Relaxed surfaces of S3Cl4Cu7 (Cm)

Miller indices refer to the conventional cell with roughly a = 12.6 Å, b = 3.7 Å, c = 11.3 Å, beta = 96.3°. A slab's termination, or an adsorbate's site, needn't be the most stable one. Unless it was free, the lattice is the bulk crystal's, which may come from another functional.

A (100) slab (8 Cl, 14 Cu and 6 S atoms), relaxed in r2SCAN with the first 11 atoms held:
28
Lattice="3.6846 0 0 0 11.2573 0 0 0 26.2476" pbc="T T F"
Cl 1.842 8.159 11.066
Cu 1.842 3.692 11.296
Cl 0 5.049 11.974
Cu 0 0.66 12.171
Cl 1.842 1.949 12.866
Cu 1.842 8.681 13.382
Cl 0 10.092 13.727
Cu 0 5.759 14.349
S 1.842 6.918 14.653
Cu 1.842 2.694 15.328
S 0 3.878 15.508
Cl 1.842 9.498 7.345
Cu 0 8.344 7.834
S 0 6.218 8.127
Cu 1.842 5.245 8.691
S 1.842 3.128 9.155
Cu 0 2.038 9.471
Cu 1.842 10.108 9.651
S 0 11.24 10.113
Cu 0 6.806 10.253
Cu 0 10.831 16.304
S 1.842 0.77 16.427
Cu 1.842 7.522 16.755
Cl 0 8.826 17.329
Cu 0 4.482 17.617
Cu 1.842 2.019 18.179
Cl 1.842 5.77 18.256
Cl 0 2.747 19.267

A (20-1) slab (8 Cl, 14 Cu and 6 S atoms), relaxed in r2SCAN with the first 11 atoms held:
28
Lattice="3.6846 0 0 1.8423 12.2633 0 0 0 25.0229" pbc="T T F"
Cl 1.842 9.405 10.463
Cu 1.842 2.557 10.879
Cl 1.842 0.255 11.327
Cu 3.685 5.683 11.726
Cl 3.685 3.372 12.159
Cu 1.842 8.895 12.864
Cl 1.842 6.506 12.98
S 3.685 9.697 13.759
Cu 3.685 11.89 13.822
S 3.685 0.548 14.586
Cu 3.685 2.758 14.56
Cl 3.685 9 7.11
Cu 3.685 11.108 7.639
S 3.685 0.018 7.807
Cu 3.685 2.048 8.553
S 1.842 3.179 8.757
Cu 1.842 5.291 9.198
Cu 3.685 8.468 9.278
S 3.685 6.301 9.638
Cu 1.842 11.798 9.951
S 1.842 3.73 15.332
Cu 1.842 5.88 15.551
Cu 3.685 9.294 15.907
Cl 3.685 6.934 16.271
Cu 3.685 0.149 16.744
Cu 1.842 2.191 16.78
Cl 1.842 10.008 17.066
Cl 1.842 0.62 18.232

A (40-1) slab (16 Cl, 28 Cu and 12 S atoms), relaxed in r2SCAN with the first 14 atoms held:
56
Lattice="3.6846 0 0 1.8423 22.668 0 0 0 27.4499" pbc="T T F"
Cu 3.685 10.874 13.078
Cu 1.842 14.029 13.081
Cu 3.685 17.267 13.102
Cu 1.842 7.428 13.339
Cu 1.842 20.664 13.381
Cu 1.842 1.136 13.541
Cu 3.685 4.352 13.454
S 3.685 2.222 14.044
S 3.685 21.667 14.041
S 1.842 5.38 14.069
Cl 3.685 8.687 14.064
Cl 1.842 11.918 14.104
Cl 3.685 15.144 14.111
Cl 1.842 18.383 14.104
S 3.685 6.482 7.523
S 1.842 22.501 7.464
Cu 3.685 2.033 7.611
S 1.842 3.217 7.559
Cu 1.842 5.377 7.735
Cl 1.842 9.828 7.791
Cu 3.685 8.593 7.921
Cu 3.685 22.087 8.423
Cu 3.685 0.407 9.738
Cu 1.842 3.39 9.748
Cu 3.685 6.495 9.728
Cu 1.842 9.777 10.197
Cl 1.842 1.217 10.924
Cl 3.685 4.374 10.907
Cl 1.842 7.51 10.944
S 3.685 10.765 10.912
Cu 3.685 12.916 10.87
S 1.842 14.047 10.865
S 3.685 17.299 10.864
Cl 1.842 20.68 10.913
Cu 1.842 16.202 11.075
Cu 3.685 19.42 11.133
Cu 3.685 2.194 16.24
Cu 3.685 21.72 16.234
Cu 1.842 5.36 16.258
Cu 3.685 15.188 16.548
Cu 1.842 11.948 16.624
Cu 1.842 18.294 16.617
Cu 3.685 8.671 16.746
Cl 3.685 19.534 17.103
Cl 3.685 0.063 17.192
Cl 1.842 3.258 17.203
Cl 3.685 6.459 17.175
S 1.842 9.795 17.177
S 3.685 13.042 17.151
S 1.842 16.21 17.202
Cu 1.842 10.492 19.211
Cu 3.685 13.096 19.343
Cu 1.842 16.349 19.395
Cl 3.685 17.264 20.219
Cl 1.842 14.08 20.28
Cl 3.685 10.906 20.433
